Relaxed structures from a DFT study of one Al atom on free-standing monolayer h-BN with a single B vacancy

They can include metastable forms and reference structures, such as a clean host or a free molecule. Learned potentials proposed many of the starting structures, and made any amorphous part.

A slab (AlB35N36), relaxed in r2SCAN+rVV10:
72
Lattice="14.9964 0 0 -7.4982 12.9873 0 0 0 14" pbc="T T F"
B -1.253 6.495 6.341
B 1.25 6.494 6.337
N -1.252 7.937 6.289
N 1.249 7.937 6.285
B -0.002 8.658 6.281
B 2.498 8.656 6.35
N -0.002 10.102 6.293
B 7.496 0.003 6.399
N 7.496 1.445 6.442
N -2.506 5.776 6.384
N -0.002 5.776 6.378
N 2.502 5.776 6.377
N 4.999 5.771 6.441
N 9.994 5.771 6.448
B 3.75 6.492 6.393
B 11.243 6.492 6.401
N -3.75 7.931 6.401
N 3.746 7.932 6.393
B -2.501 8.656 6.356
N -2.498 10.099 6.404
N 2.494 10.099 6.399
B -1.25 10.823 6.355
B 1.246 10.824 6.353
N -1.246 12.267 6.395
N 1.242 12.267 6.393
B 5.014 0.001 6.538
B 9.978 0.001 6.537
B 6.245 2.166 6.487
B 8.748 2.166 6.489
N 6.247 3.608 6.481
N 8.745 3.608 6.483
B 2.507 4.343 6.52
B 4.997 4.327 6.485
B 7.496 4.329 6.474
B 9.995 4.327 6.49
B 12.485 4.343 6.525
N 7.496 5.772 6.491
B 6.249 6.495 6.497
B 8.744 6.495 6.501
B 4.989 8.643 6.545
N 4.996 1.444 6.571
N 9.996 1.444 6.572
N 3.748 3.606 6.563
N 11.245 3.606 6.568
B -0.002 4.346 6.569
N 6.248 7.937 6.587
N 8.745 7.937 6.591
B 10.004 8.642 6.551
B -3.735 10.813 6.6
B 3.731 10.814 6.595
B 3.743 2.162 6.696
B 11.249 2.162 6.698
N -1.266 3.644 6.661
N 1.263 3.643 6.659
B 7.496 8.663 6.72
N -4.976 10.07 6.696
N 4.972 10.07 6.691
N -3.711 12.26 6.685
N 3.708 12.26 6.683
N 2.506 1.448 6.974
N 12.487 1.448 6.975
B -1.27 2.25 7.025
B 1.266 2.25 7.024
N 7.496 10.092 6.998
B -4.918 12.962 7.041
B 4.914 12.962 7.039
B -6.186 10.764 7.053
B 6.182 10.764 7.051
N -0.002 1.7 7.399
N -6.028 12.14 7.421
N 6.024 12.14 7.419
Al -0.002 0.004 7.719
